Relaxed structures: Pm-3m YB6(110) on P-3m1 Zr5Te6(10-11)

6 cells of YB6(110) on 1 of Zr5Te6(10-11), with [1-10] along [1-210]; the film is strained by +1.8% and +1.5% in the plane and −1.2% along its normal. The learned potential PET-MAD placed the film on the substrate, for up to three pairs of terminations. DFT then relaxed up to 6 Å on each side of the interface, with the rest of the substrate held and the rest of the film rigid, and the same atoms of each slab alone.

The interface (144 B, 36 Te, 24 Y and 30 Zr atoms), relaxed in r2SCAN+rVV10:
234
Lattice="11.7704 0 0 5.8852 12.4363 0 0 0 38.4" pbc="T T F"
Te 4.185 8.753 7.573
Te 11.543 3.152 7.915
Te 3.832 3.255 7.942
Zr 4.111 6.024 8.368
Zr 1.83 1.603 9.16
Zr 9.852 1.414 9.332
Te 5.936 11.714 9.423
Te 9.812 11.825 9.381
Te 13.706 11.711 9.484
Te 13.442 6.123 9.687
Te 9.726 6.208 9.684
Zr 14.302 8.924 9.981
Zr 5.75 8.875 10.092
Zr 9.555 9.119 10.23
Te 6.046 5.898 10.271
Zr 3.522 4.116 10.78
Zr 8.315 4.049 10.904
Zr 11.678 4.05 10.881
Te 5.922 2.256 11.283
Zr 7.941 11.446 11.611
Zr 15.715 11.365 11.607
Te 11.864 8.867 11.824
Zr 11.676 11.828 11.767
Te 1.906 2.028 11.9
Te 9.916 1.962 12.025
Te 4.053 8.533 12.328
Te 7.728 8.605 12.285
Zr 10.038 6.598 12.544
Zr 13.53 6.571 12.553
Te 3.958 4.952 13.581
Te 7.813 4.952 13.581
Te 5.885 11.834 13.742
Zr 4.279 2.041 13.757
Zr 7.492 2.041 13.757
Te 11.77 4.684 13.773
Te 13.73 11.556 13.816
Te 9.825 11.567 13.917
Zr 15.942 9.922 15.02
Zr 7.654 9.97 15.077
Te 13.814 7.875 15.335
Te 9.947 7.993 15.288
Te 9.876 2.207 15.71
Zr 5.859 4.72 15.726
Zr 13.917 5.086 15.725
Te 1.954 2.137 15.894
Zr 9.452 5.228 15.867
Te 6.046 7.747 16.03
Te 5.845 1.859 16.201
Zr 5.875 12.365 16.458
Zr 14.157 12.431 16.506
Zr 9.373 12.351 16.603
Te 11.706 10.823 17.317
Te 11.687 5.46 17.687
Te 15.817 10.588 17.821
Te 3.852 4.809 17.952
Te 7.874 10.374 18.019
Te 7.645 5.059 18.11
Zr 4.119 7.659 18.143
Zr 10.501 8.257 18.357
Zr 9.977 3.218 18.599
Te 13.357 8.25 18.864
Te 11.97 1.129 19.051
Te 7.941 1.203 19.109
Zr 7.22 7.781 19.221
Zr 13.063 3.693 19.517
Zr 13.107 10.976 19.909
B 4.997 7.923 20.35
B 9.278 7.995 20.415
B 10.934 3.927 20.633
B 15.166 8.011 20.612
B 9.366 3.926 20.725
B 10.847 8.035 20.696
B 10.91 12.011 20.709
B 15.129 12.373 20.654
B 16.726 12.422 20.693
B 3.448 3.809 20.801
B 9.401 12.103 20.808
B 4.936 3.801 20.878
B 6.217 7.999 21.543
B 8.023 8.013 21.555
B 6.326 3.845 21.657
B 8.063 3.905 21.698
B 12.153 3.956 21.731
B 12.112 8.03 21.741
B 13.94 8.051 21.733
B 6.227 12.182 21.718
B 8.001 12.174 21.65
B 2.154 3.902 21.766
B 12.153 12.22 21.764
B 13.957 12.236 21.816
Y 10.035 5.952 22.38
Y 10.053 9.97 22.388
Y 16.115 10.01 22.428
Y 4.245 1.686 22.451
B 7.148 5.13 22.532
Y 4.234 5.854 22.465
B 7.133 6.777 22.49
B 7.114 9.269 22.477
B 13.025 9.292 22.546
B 7.12 10.924 22.528
B 1.254 0.969 22.567
Y 9.941 1.958 22.577
B 13.012 2.64 22.613
B 7.182 2.66 22.605
B 13.048 5.165 22.647
B 13.039 6.822 22.592
B 13.04 10.951 22.619
B 7.144 1.006 22.668
B 6.25 8.021 23.331
B 8.01 8.034 23.333
B 6.274 3.907 23.433
B 8.011 12.14 23.433
B 2.106 3.884 23.486
B 8.001 3.935 23.472
B 12.141 3.902 23.454
B 12.177 8.064 23.485
B 13.896 8.074 23.472
B 6.289 12.152 23.467
B 12.165 12.168 23.5
B 13.888 12.177 23.52
B 5.064 3.894 24.542
B 5.078 8.039 24.519
B 9.199 8.045 24.52
B 3.327 3.888 24.568
B 9.202 3.925 24.572
B 10.931 3.909 24.552
B 10.951 8.053 24.56
B 15.107 8.062 24.556
B 9.211 12.168 24.551
B 10.941 12.167 24.568
B 15.113 12.19 24.575
B 16.848 12.185 24.559
B 4.194 0.994 25.421
B 10.089 1.002 25.425
B 4.207 2.651 25.424
B 10.08 2.659 25.427
B 4.198 5.145 25.422
B 10.088 5.152 25.437
B 4.205 6.803 25.41
B 10.077 6.804 25.417
B 10.069 9.288 25.423
B 15.988 9.294 25.421
B 10.08 10.939 25.44
B 15.98 10.945 25.433
Y 1.277 1.767 25.482
Y 7.153 1.832 25.474
Y 7.14 5.901 25.505
Y 13.038 6.031 25.499
Y 13.045 10.099 25.492
Y 7.129 10.181 25.508
B 3.321 3.898 26.292
B 5.068 3.904 26.295
B 9.206 3.898 26.292
B 10.953 3.904 26.295
B 5.068 8.049 26.295
B 9.206 8.043 26.292
B 10.953 8.049 26.295
B 15.091 8.043 26.292
B 9.206 12.189 26.292
B 10.953 12.194 26.295
B 15.091 12.189 26.292
B 16.838 12.194 26.295
B 2.134 3.901 27.411
B 6.256 3.902 27.399
B 8.019 3.901 27.411
B 12.141 3.902 27.399
B 6.256 8.047 27.399
B 8.019 8.046 27.411
B 12.141 8.047 27.399
B 13.904 8.046 27.411
B 6.256 12.193 27.399
B 8.019 12.191 27.411
B 12.141 12.193 27.399
B 13.904 12.191 27.411
B 1.253 1 28.23
B 7.139 1 28.23
Y 4.417 1.821 28.244
Y 10.302 1.821 28.244
B 7.137 2.657 28.228
B 13.022 2.657 28.228
B 7.139 5.146 28.23
B 13.024 5.146 28.23
Y 4.417 5.966 28.244
Y 10.302 5.966 28.244
B 7.137 6.803 28.228
B 13.022 6.803 28.228
B 7.139 9.291 28.23
B 13.024 9.291 28.23
Y 10.302 10.112 28.244
Y 16.187 10.112 28.244
B 7.137 10.948 28.228
B 13.022 10.948 28.228
B 2.124 3.903 29.155
B 6.232 3.903 29.157
B 8.009 3.903 29.155
B 12.117 3.903 29.157
B 6.232 8.049 29.157
B 8.009 8.048 29.155
B 12.117 8.049 29.157
B 13.895 8.048 29.155
B 6.232 12.194 29.157
B 8.009 12.194 29.155
B 12.117 12.194 29.157
B 13.895 12.194 29.155
B 3.254 3.903 30.395
B 5.085 3.904 30.369
B 9.139 3.903 30.395
B 10.97 3.904 30.369
B 5.085 8.049 30.369
B 9.139 8.048 30.395
B 10.971 8.049 30.369
B 15.024 8.048 30.395
B 9.139 12.194 30.395
B 10.97 12.194 30.369
B 15.024 12.194 30.395
B 16.856 12.194 30.369
Y 1.285 1.832 30.663
Y 7.17 1.832 30.663
Y 7.17 5.978 30.663
Y 13.056 5.978 30.663
Y 7.17 10.123 30.663
Y 13.056 10.123 30.663
B 4.179 1.064 30.877
B 10.065 1.064 30.877
B 4.175 2.597 30.876
B 10.06 2.597 30.876
B 4.179 5.209 30.877
B 10.065 5.209 30.877
B 4.175 6.742 30.876
B 10.06 6.742 30.876
B 10.065 9.354 30.877
B 15.95 9.354 30.877
B 10.06 10.888 30.876
B 15.946 10.888 30.876

The slab of P-3m1 Zr5Te6(10-11) alone (36 Te and 30 Zr atoms), relaxed in r2SCAN+rVV10:
66
Lattice="11.7704 0 0 5.8852 12.4363 0 0 0 25.6" pbc="T T F"
Te 4.185 8.753 6.619
Te 11.543 3.152 6.961
Te 3.832 3.255 6.987
Zr 4.111 6.024 7.413
Zr 1.83 1.603 8.205
Zr 9.852 1.414 8.377
Te 9.812 11.825 8.427
Te 5.936 11.714 8.468
Te 13.706 11.711 8.53
Te 13.442 6.123 8.732
Te 9.726 6.208 8.729
Zr 14.302 8.924 9.026
Zr 5.75 8.875 9.137
Te 6.046 5.898 9.316
Zr 9.555 9.119 9.276
Zr 3.522 4.116 9.825
Zr 8.315 4.049 9.95
Zr 11.678 4.05 9.926
Te 5.922 2.256 10.328
Zr 7.941 11.446 10.657
Zr 15.715 11.365 10.652
Zr 11.676 11.828 10.813
Te 1.906 2.028 10.946
Te 11.864 8.867 10.869
Te 9.916 1.962 11.07
Te 7.728 8.605 11.33
Te 4.053 8.533 11.374
Zr 10.038 6.598 11.589
Zr 13.53 6.571 11.598
Te 3.958 4.952 12.626
Te 7.813 4.952 12.626
Zr 4.279 2.041 12.803
Zr 7.492 2.041 12.803
Te 11.77 4.684 12.819
Te 5.885 11.834 12.787
Te 13.712 11.593 12.922
Te 9.789 11.57 12.953
Zr 15.909 9.995 14.027
Zr 7.591 9.95 14.08
Te 9.918 7.961 14.242
Te 13.636 8.006 14.191
Te 1.844 2.16 14.528
Te 9.892 2.103 14.666
Zr 5.974 4.788 14.827
Te 5.774 7.693 14.78
Zr 9.734 5.151 14.931
Zr 13.718 5.207 14.941
Te 5.856 1.859 15.251
Zr 3.428 0.062 15.635
Zr 8.282 -0.001 15.739
Zr 0.069 0.055 15.67
Te 11.652 10.683 16.205
Zr 8.088 7.394 16.311
Zr 11.932 7.683 16.433
Zr 15.097 7.598 16.589
Te 7.947 10.337 16.913
Te 15.994 10.409 16.886
Te 7.869 4.669 17.145
Te 3.9 4.755 17.07
Te 11.702 4.825 17.103
Zr 1.804 2.642 17.241
Zr 10.011 2.465 17.416
Zr 13.528 10.462 18.169
Te 7.934 0.794 18.585
Te 11.973 0.848 18.658
Te 13.391 7.763 18.974

The strained slab of Pm-3m YB6(110) alone (144 B and 24 Y atoms), relaxed in r2SCAN+rVV10:
168
Lattice="11.7704 0 0 5.8852 12.4363 0 0 0 23.04" pbc="T T F"
B 3.418 3.892 6.462
B 4.906 3.893 6.462
B 9.304 3.892 6.462
B 10.791 3.893 6.462
B 4.906 8.039 6.462
B 9.304 8.037 6.462
B 10.791 8.039 6.462
B 15.189 8.037 6.462
B 9.304 12.183 6.462
B 10.791 12.184 6.462
B 15.189 12.183 6.462
B 16.676 12.184 6.462
B 2.082 3.891 7.324
B 6.242 3.892 7.323
B 7.968 3.891 7.324
B 12.127 3.892 7.323
B 6.242 8.037 7.323
B 7.968 8.037 7.324
B 12.127 8.037 7.323
B 13.853 8.037 7.324
B 6.242 12.183 7.323
B 7.968 12.182 7.324
B 12.127 12.183 7.323
B 13.853 12.182 7.324
Y 4.157 1.821 8.029
Y 10.042 1.821 8.029
Y 4.157 5.967 8.029
Y 10.042 5.967 8.029
Y 10.042 10.112 8.029
Y 15.927 10.112 8.029
B 1.22 0.988 8.229
B 7.105 0.988 8.229
B 7.105 2.648 8.23
B 12.99 2.648 8.23
B 7.105 5.134 8.229
B 12.99 5.134 8.23
B 7.105 6.794 8.23
B 12.99 6.794 8.23
B 7.105 9.279 8.229
B 12.99 9.279 8.229
B 7.105 10.939 8.23
B 12.99 10.939 8.23
B 2.093 3.891 9.092
B 6.229 3.891 9.09
B 7.978 3.891 9.092
B 12.114 3.891 9.09
B 6.229 8.037 9.09
B 7.978 8.036 9.092
B 12.114 8.037 9.09
B 13.863 8.036 9.092
B 6.229 12.182 9.09
B 7.978 12.182 9.092
B 12.114 12.182 9.09
B 13.863 12.182 9.092
B 3.289 3.892 10.216
B 5.031 3.892 10.213
B 9.174 3.892 10.216
B 10.916 3.892 10.213
B 5.03 8.037 10.213
B 9.174 8.038 10.216
B 10.916 8.037 10.213
B 15.059 8.038 10.216
B 9.174 12.183 10.216
B 10.916 12.183 10.213
B 15.059 12.183 10.216
B 16.801 12.183 10.213
Y 1.208 1.814 11.036
Y 7.093 1.814 11.036
Y 7.093 5.96 11.036
Y 12.979 5.96 11.036
Y 7.093 10.105 11.036
Y 12.979 10.105 11.036
B 4.16 0.99 11.082
B 10.046 0.99 11.082
B 4.164 2.649 11.084
B 10.049 2.649 11.084
B 4.16 5.135 11.082
B 10.046 5.135 11.082
B 4.164 6.795 11.084
B 10.049 6.795 11.084
B 10.046 9.281 11.082
B 15.931 9.281 11.082
B 10.049 10.94 11.084
B 15.934 10.94 11.084
B 3.281 3.89 11.951
B 5.029 3.896 11.954
B 9.167 3.89 11.951
B 10.914 3.896 11.954
B 5.029 8.041 11.954
B 9.167 8.035 11.951
B 10.914 8.041 11.954
B 15.052 8.035 11.951
B 9.167 12.181 11.951
B 10.914 12.187 11.954
B 15.052 12.181 11.951
B 16.799 12.187 11.954
B 2.095 3.893 13.07
B 6.217 3.894 13.058
B 7.98 3.893 13.07
B 12.102 3.894 13.058
B 6.217 8.039 13.058
B 7.98 8.038 13.07
B 12.102 8.039 13.058
B 13.865 8.038 13.07
B 6.217 12.185 13.058
B 7.98 12.184 13.07
B 12.102 12.185 13.058
B 13.865 12.184 13.07
B 1.214 0.992 13.888
B 7.1 0.992 13.888
Y 4.378 1.813 13.903
Y 10.263 1.813 13.903
B 7.098 2.649 13.887
B 12.983 2.649 13.887
B 7.1 5.138 13.888
B 12.985 5.138 13.888
Y 4.378 5.958 13.903
Y 10.263 5.958 13.903
B 7.098 6.795 13.887
B 12.983 6.795 13.887
B 7.1 9.283 13.888
B 12.985 9.283 13.888
Y 10.263 10.104 13.903
Y 16.148 10.104 13.903
B 7.098 10.94 13.887
B 12.983 10.94 13.887
B 2.085 3.895 14.814
B 6.193 3.895 14.816
B 7.97 3.895 14.814
B 12.079 3.895 14.816
B 6.193 8.041 14.816
B 7.97 8.04 14.814
B 12.079 8.041 14.816
B 13.856 8.04 14.814
B 6.193 12.186 14.816
B 7.97 12.185 14.814
B 12.079 12.186 14.816
B 13.856 12.185 14.814
B 5.046 3.895 16.028
B 10.931 3.895 16.028
B 5.046 8.041 16.028
B 10.931 8.041 16.028
B 10.931 12.186 16.028
B 16.817 12.186 16.028
B 3.215 3.895 16.053
B 9.1 3.895 16.053
B 9.1 8.04 16.053
B 14.985 8.04 16.053
B 9.1 12.185 16.053
B 14.985 12.185 16.053
Y 1.246 1.824 16.322
Y 7.131 1.824 16.322
Y 7.131 5.97 16.322
Y 13.017 5.97 16.322
Y 7.131 10.115 16.322
Y 13.017 10.115 16.322
B 4.14 1.056 16.536
B 10.026 1.056 16.536
B 4.136 2.589 16.535
B 10.021 2.589 16.535
B 4.14 5.201 16.536
B 10.026 5.201 16.536
B 4.136 6.734 16.535
B 10.021 6.734 16.535
B 10.026 9.346 16.536
B 15.911 9.346 16.536
B 10.021 10.88 16.535
B 15.907 10.88 16.535

The interface (144 B, 36 Te, 24 Y and 30 Zr atoms), relaxed in r2SCAN+rVV10:
234
Lattice="11.7704 0 0 5.8852 12.4363 0 0 0 38.4" pbc="T T F"
Te 4.185 8.753 7.295
Te 11.543 3.152 7.637
Te 3.832 3.255 7.663
Zr 4.111 6.024 8.09
Zr 1.83 1.603 8.882
Zr 9.852 1.414 9.054
Te 5.936 11.714 9.145
Te 9.812 11.825 9.103
Te 13.706 11.711 9.206
Te 13.442 6.123 9.409
Te 9.726 6.208 9.405
Zr 14.302 8.924 9.703
Zr 5.75 8.875 9.813
Te 6.046 5.898 9.993
Zr 9.555 9.119 9.952
Zr 3.522 4.116 10.502
Zr 8.315 4.049 10.626
Zr 11.678 4.05 10.603
Te 5.922 2.256 11.005
Zr 7.941 11.446 11.333
Zr 15.715 11.365 11.328
Te 11.864 8.867 11.546
Zr 11.676 11.828 11.489
Te 1.906 2.028 11.622
Te 9.916 1.962 11.746
Te 7.728 8.605 12.007
Te 4.053 8.533 12.05
Zr 10.038 6.598 12.265
Zr 13.53 6.571 12.275
Te 3.958 4.952 13.302
Te 7.813 4.952 13.302
Zr 4.279 2.041 13.479
Zr 7.492 2.041 13.479
Te 11.77 4.684 13.495
Te 5.885 11.834 13.463
Te 9.828 11.555 13.645
Te 13.702 11.554 13.556
Zr 15.906 9.945 14.678
Zr 7.629 9.966 14.769
Te 9.904 7.988 14.856
Te 13.583 7.976 14.883
Zr 5.919 4.723 15.386
Te 5.9 7.698 15.542
Te 9.757 2.115 15.653
Te 5.808 1.861 15.836
Te 2.066 2.135 15.753
Zr 9.872 5.186 15.771
Zr 13.593 5.188 15.783
Zr 5.966 12.353 16.179
Zr 9.534 12.29 16.326
Zr 13.971 12.325 16.278
Zr 11.715 7.556 17.034
Zr 8.306 7.671 17.15
Zr 15.215 7.654 17.168
Te 15.958 10.505 17.462
Te 11.681 10.632 17.593
Te 4.058 4.918 17.706
Te 7.775 10.491 17.671
Te 7.712 4.961 17.861
Te 11.758 4.873 18.148
Te 11.789 1.365 18.688
Te 7.277 1.193 18.75
Zr 2.409 3.099 19.265
Te 13.429 8.056 19.295
Zr 9.403 2.985 19.382
Zr 14.177 11.013 19.538
B 2.966 4.44 21.07
B 3.045 1.795 21.243
B 8.976 8.559 21.221
B 3.045 0.25 21.285
B 9.056 0.225 21.271
Y 5.606 0.985 21.291
B 9.11 4.418 21.286
Y 6.375 5.248 21.312
Y 11.824 5.177 21.331
B 3.146 5.966 21.26
B 9.09 5.958 21.267
Y 11.457 9.391 21.298
B 8.931 10.101 21.287
B 9.076 1.775 21.353
Y 6.233 9.333 21.409
Y 12.121 1.011 21.498
B 15.23 8.506 21.48
B 15.129 10.035 21.455
B 3.944 3.148 21.644
B 8.172 3.114 21.742
B 4.227 7.1 21.73
B 8.127 7.228 21.738
B 9.946 7.283 21.702
B 2.141 3.131 21.761
B 9.975 3.096 21.832
B 8.057 11.395 21.824
B 9.857 11.401 21.764
B 15.905 11.441 21.768
B 14.071 11.328 21.886
B 14.232 7.258 22.054
B 6.947 3.095 22.914
B 5.143 3.151 22.898
B 5.296 7.179 22.995
B 7.055 7.232 23.041
B 11.081 7.27 22.97
B 11.027 11.4 23.004
B 12.846 11.389 23.02
B 17.003 11.417 23.032
B 11.088 3.105 23.058
B 12.849 3.116 23.051
B 12.901 7.27 23.054
B 6.983 11.394 23.089
Y 8.919 1.043 23.84
B 6.022 1.87 23.811
B 6.098 4.339 23.839
Y 3.087 5.016 23.762
B 6.037 0.208 23.859
B 11.96 4.363 23.927
Y 9.103 5.163 23.945
B 6.153 5.988 23.911
B 11.953 6.026 23.893
B 6.105 8.467 23.896
B 11.931 8.506 23.892
Y 8.949 9.313 23.938
B 6.08 10.14 23.927
B 11.91 10.168 23.889
B 0.201 0.199 23.985
Y 3.081 0.994 23.971
B 11.97 1.868 23.976
Y 14.645 9.322 23.963
B 5.173 3.12 24.688
B 6.932 3.076 24.69
B 5.209 7.223 24.734
B 11.059 7.253 24.747
B 11.085 3.118 24.794
B 12.83 3.131 24.798
B 6.96 7.234 24.79
B 12.788 7.274 24.794
B 6.914 11.376 24.83
B 11.055 11.418 24.764
B 12.783 11.413 24.773
B 16.94 11.37 24.768
B 2.257 3.11 25.893
B 4.004 3.109 25.863
B 8.12 3.089 25.858
B 9.875 3.106 25.886
B 3.993 7.237 25.859
B 9.872 7.246 25.873
B 8.13 7.251 25.905
B 14.007 7.25 25.892
B 8.123 11.388 25.907
B 9.868 11.399 25.878
B 13.996 11.398 25.888
B 15.743 11.387 25.875
B 3.122 0.201 26.755
B 9.007 0.201 26.755
B 3.121 1.857 26.754
B 9.006 1.857 26.754
B 3.122 4.347 26.755
B 9.007 4.347 26.755
B 3.121 6.002 26.754
B 9.006 6.002 26.754
B 9.007 8.492 26.755
B 14.892 8.492 26.755
B 9.006 10.147 26.754
B 14.891 10.147 26.754
Y 6.091 1.047 26.927
Y 11.976 1.047 26.927
Y 6.091 5.192 26.927
Y 11.976 5.192 26.927
Y 6.091 9.338 26.927
Y 11.976 9.338 26.927
B 2.249 3.104 27.619
B 3.996 3.103 27.616
B 8.135 3.104 27.619
B 9.882 3.103 27.616
B 3.996 7.249 27.616
B 8.135 7.249 27.619
B 9.882 7.249 27.616
B 14.02 7.249 27.619
B 8.135 11.395 27.619
B 9.882 11.394 27.616
B 14.02 11.395 27.619
B 15.767 11.394 27.616
B 5.202 3.106 28.72
B 6.932 3.105 28.727
B 11.088 3.106 28.72
B 12.818 3.105 28.727
B 5.202 7.251 28.72
B 6.932 7.25 28.727
B 11.088 7.251 28.72
B 12.818 7.25 28.727
B 6.932 11.396 28.727
B 11.088 11.397 28.72
B 12.818 11.396 28.727
B 16.973 11.397 28.72
B 0.18 0.203 29.593
B 6.065 0.203 29.593
B 6.064 1.863 29.591
B 11.949 1.863 29.591
B 6.065 4.348 29.593
B 11.95 4.348 29.593
B 6.064 6.009 29.591
B 11.949 6.009 29.591
B 6.065 8.493 29.593
B 11.95 8.493 29.593
B 6.064 10.154 29.591
B 11.949 10.154 29.591
Y 3.112 1.034 29.77
Y 8.997 1.034 29.77
Y 3.111 5.179 29.77
Y 8.997 5.179 29.77
Y 8.997 9.325 29.77
Y 14.882 9.325 29.77
B 5.213 3.104 30.505
B 6.914 3.106 30.509
B 11.099 3.104 30.505
B 12.799 3.106 30.509
B 5.213 7.25 30.505
B 11.099 7.25 30.505
B 6.914 7.251 30.509
B 12.799 7.251 30.509
B 6.914 11.397 30.509
B 11.099 11.395 30.505
B 12.799 11.397 30.509
B 16.984 11.395 30.505
B 2.387 3.105 31.334
B 3.857 3.105 31.331
B 8.272 3.105 31.334
B 9.742 3.105 31.331
B 3.857 7.251 31.331
B 8.272 7.251 31.334
B 9.742 7.251 31.331
B 14.157 7.251 31.334
B 8.272 11.396 31.334
B 9.742 11.396 31.331
B 14.157 11.396 31.334
B 15.628 11.396 31.331

The strained slab of Pm-3m YB6(110) alone (144 B and 24 Y atoms), relaxed in r2SCAN+rVV10:
168
Lattice="11.7704 0 0 5.8852 12.4363 0 0 0 23.04" pbc="T T F"
B 9.14 0.334 6.482
B 3.242 0.354 6.471
B 3.242 1.895 6.481
B 9.14 1.876 6.461
B 3.091 4.497 6.46
B 9.008 4.486 6.485
B 3.068 6.039 6.471
B 9.007 6.026 6.481
B 9.013 8.642 6.471
B 14.838 8.635 6.454
B 9.011 10.183 6.481
B 14.87 10.18 6.454
Y 5.888 1.117 6.641
Y 11.799 1.115 6.642
Y 6.339 5.246 6.631
Y 12.109 5.261 6.645
Y 6.34 9.425 6.633
Y 12.1 9.409 6.647
B 8.143 3.14 6.94
B 2.244 3.154 6.948
B 4.088 3.243 6.938
B 9.984 3.216 6.934
B 8.103 7.338 6.914
B 13.94 7.341 6.92
B 15.866 11.423 6.946
B 8.141 11.522 6.946
B 9.98 11.452 6.942
B 4.017 7.34 6.972
B 9.943 7.335 6.951
B 14.023 11.517 6.965
B 5.202 3.217 8.212
B 7.022 3.163 8.215
B 11.087 3.204 8.217
B 12.897 3.17 8.219
B 5.178 7.338 8.2
B 7.002 7.338 8.208
B 11.059 7.335 8.22
B 12.863 7.339 8.22
B 7.023 11.504 8.22
B 11.084 11.464 8.221
B 12.898 11.501 8.224
B 16.978 11.45 8.216
B 0.196 0.281 9.115
B 6.077 0.284 9.119
Y 3.036 1.111 9.097
Y 8.92 1.113 9.087
B 11.965 1.95 9.119
B 6.077 1.954 9.113
B 6.132 4.43 9.11
B 12.002 4.427 9.119
Y 3.29 5.256 9.078
Y 9.125 5.253 9.127
B 6.113 6.098 9.102
B 11.985 6.097 9.12
B 6.114 8.573 9.107
B 11.983 8.574 9.124
Y 9.129 9.41 9.126
Y 15.065 9.415 9.077
B 6.133 10.24 9.116
B 12 10.244 9.122
B 5.226 3.207 9.963
B 6.981 3.178 9.968
B 11.108 3.198 9.967
B 12.865 3.181 9.969
B 5.23 7.335 9.96
B 6.986 7.334 9.959
B 11.109 7.334 9.974
B 12.869 7.336 9.964
B 6.981 11.493 9.973
B 11.107 11.472 9.97
B 12.863 11.492 9.972
B 16.997 11.465 9.965
B 2.287 3.185 11.085
B 4.035 3.198 11.082
B 8.171 3.182 11.086
B 9.919 3.194 11.084
B 4.04 7.335 11.085
B 8.174 7.334 11.081
B 9.923 7.334 11.091
B 14.062 7.335 11.079
B 8.171 11.488 11.088
B 9.918 11.476 11.085
B 14.057 11.486 11.086
B 15.805 11.473 11.082
B 3.163 0.289 11.955
B 9.048 0.289 11.955
B 3.162 1.944 11.954
B 9.047 1.944 11.954
B 3.163 4.434 11.955
B 9.048 4.434 11.955
B 3.162 6.089 11.954
B 9.047 6.089 11.954
B 9.048 8.579 11.955
B 14.933 8.579 11.955
B 9.047 10.235 11.954
B 14.932 10.235 11.954
Y 6.132 1.134 12.127
Y 12.017 1.134 12.127
Y 6.132 5.279 12.127
Y 12.017 5.279 12.127
Y 6.132 9.425 12.127
Y 12.017 9.425 12.127
B 2.29 3.191 12.819
B 4.037 3.191 12.816
B 8.175 3.191 12.819
B 9.922 3.191 12.816
B 4.037 7.336 12.816
B 8.175 7.337 12.819
B 9.922 7.336 12.816
B 14.061 7.337 12.819
B 8.175 11.482 12.819
B 9.922 11.481 12.816
B 14.061 11.482 12.819
B 15.808 11.481 12.816
B 5.243 3.193 13.92
B 6.973 3.192 13.926
B 11.129 3.193 13.92
B 12.858 3.192 13.926
B 5.243 7.339 13.92
B 6.973 7.338 13.926
B 11.129 7.339 13.92
B 12.858 7.338 13.926
B 6.973 11.483 13.926
B 11.129 11.484 13.92
B 12.858 11.483 13.926
B 17.014 11.484 13.92
B 0.221 0.29 14.793
B 6.106 0.29 14.793
B 6.105 1.951 14.79
B 11.99 1.951 14.79
B 6.106 4.435 14.793
B 11.991 4.435 14.793
B 6.105 6.096 14.79
B 11.99 6.096 14.79
B 6.106 8.581 14.793
B 11.991 8.581 14.793
B 6.105 10.242 14.79
B 11.99 10.242 14.79
Y 3.152 1.121 14.969
Y 9.038 1.121 14.969
Y 3.152 5.266 14.969
Y 9.038 5.266 14.969
Y 9.038 9.412 14.969
Y 14.923 9.412 14.969
B 5.254 3.191 15.705
B 6.955 3.193 15.709
B 11.14 3.191 15.705
B 12.84 3.193 15.709
B 5.254 7.337 15.705
B 6.955 7.339 15.709
B 11.14 7.337 15.705
B 12.84 7.339 15.709
B 6.955 11.484 15.709
B 11.14 11.482 15.705
B 12.84 11.484 15.709
B 17.025 11.482 15.705
B 2.428 3.192 16.534
B 3.898 3.192 16.531
B 8.313 3.192 16.534
B 9.783 3.192 16.531
B 3.898 7.338 16.531
B 8.313 7.338 16.534
B 9.783 7.338 16.531
B 14.198 7.338 16.534
B 8.313 11.483 16.534
B 9.783 11.483 16.531
B 14.198 11.483 16.534
B 15.668 11.483 16.531
